Relaxed structures: Fm-3m Al(111) on Pnna BiNbO4(010)

4 cells of Al(111) on 1 of BiNbO4(010), with [1-21] along [001]; the film is strained by +2.2% and +1.0% in the plane and −1.1% along its normal. The learned potential PET-MAD placed the film on the substrate, for up to three pairs of terminations. DFT then relaxed up to 6 Å on each side of the interface, with the rest of the substrate held and the rest of the film rigid, and the same atoms of each slab alone.

The interface (Al24Bi8Nb8O32), relaxed in r2SCAN+rVV10:
72
Lattice="4.9798 0 0 0 5.6805 0 0 0 50.4" pbc="T T F"
Bi 3.579 4.158 7.154
O 4.368 2.336 7.73
O 0.292 5.044 7.874
O 2.464 0.698 8.933
O 2.586 3.715 8.95
Nb 3.707 1.892 9.498
Nb 1.115 4.854 9.613
O 4.965 0.695 10.282
O 0.068 3.488 10.253
O 2.889 2.359 11.269
O 2.036 5.189 11.37
Bi 1.369 1.42 12.463
Bi 3.611 4.26 12.463
O 2.907 0.469 13.617
O 2.073 3.31 13.617
O 0.025 2.041 14.711
O 4.955 4.881 14.711
Nb 3.735 0.859 15.381
Nb 1.245 3.699 15.381
O 2.465 2.041 16.051
O 2.515 4.881 16.051
O 4.563 0.469 17.145
O 0.417 3.31 17.145
Bi 1.121 1.42 18.299
Bi 3.859 4.26 18.299
O 4.563 2.371 19.453
O 0.417 5.211 19.453
O 2.465 0.799 20.547
O 2.515 3.639 20.547
Nb 3.735 1.981 21.217
Nb 1.245 4.821 21.217
O 0.025 0.799 21.887
O 4.955 3.639 21.887
O 2.907 2.371 22.981
O 2.073 5.211 22.981
Bi 1.369 1.42 24.135
Bi 3.611 4.26 24.135
O 2.934 0.492 25.239
O 2.078 3.338 25.331
O 4.914 2.201 26.343
O 0.004 4.942 26.391
Nb 3.904 0.774 26.968
Nb 1.269 3.598 27.158
O 2.363 1.962 27.657
O 2.455 4.96 27.692
O 4.592 0.693 28.746
O 0.469 3.501 28.939
Bi 1.672 0.703 29.401
Al 0.141 3.517 30.656
Al 4.888 0.658 31.918
Al 2.546 2.173 31.892
Al 2.522 4.851 31.898
Al 1.674 0.666 34.141
Al 1.648 3.503 34.121
Al 4.168 2.112 34.155
Al 4.164 4.891 34.157
Al 3.327 0.665 36.44
Al 0.837 2.086 36.44
Al 3.327 3.506 36.44
Al 0.837 4.926 36.44
Al 0.007 0.665 38.712
Al 2.497 2.086 38.712
Al 0.007 3.506 38.712
Al 2.497 4.926 38.712
Al 1.664 0.661 40.98
Al 4.154 2.081 40.98
Al 1.664 3.502 40.98
Al 4.154 4.922 40.98
Al 3.321 0.655 43.277
Al 0.831 2.075 43.277
Al 3.321 3.496 43.277
Al 0.831 4.916 43.277

The strained slab of Fm-3m Al(111) alone (Al24), relaxed in r2SCAN+rVV10:
24
Lattice="4.9798 0 0 0 5.6805 0 0 0 25.6" pbc="T T F"
Al 0.217 0.664 7.1
Al 2.707 2.084 7.1
Al 0.217 3.504 7.1
Al 2.707 4.924 7.1
Al 1.877 0.66 9.396
Al 4.367 2.081 9.396
Al 1.877 3.501 9.396
Al 4.367 4.921 9.396
Al 3.528 0.661 11.664
Al 1.038 2.082 11.664
Al 3.528 3.502 11.664
Al 1.038 4.922 11.664
Al 0.208 0.661 13.936
Al 2.698 2.082 13.936
Al 0.208 3.502 13.936
Al 2.698 4.922 13.936
Al 1.865 0.657 16.204
Al 4.355 2.078 16.204
Al 1.865 3.498 16.204
Al 4.355 4.918 16.204
Al 3.522 0.651 18.5
Al 1.032 2.071 18.5
Al 3.522 3.492 18.5
Al 1.032 4.912 18.5
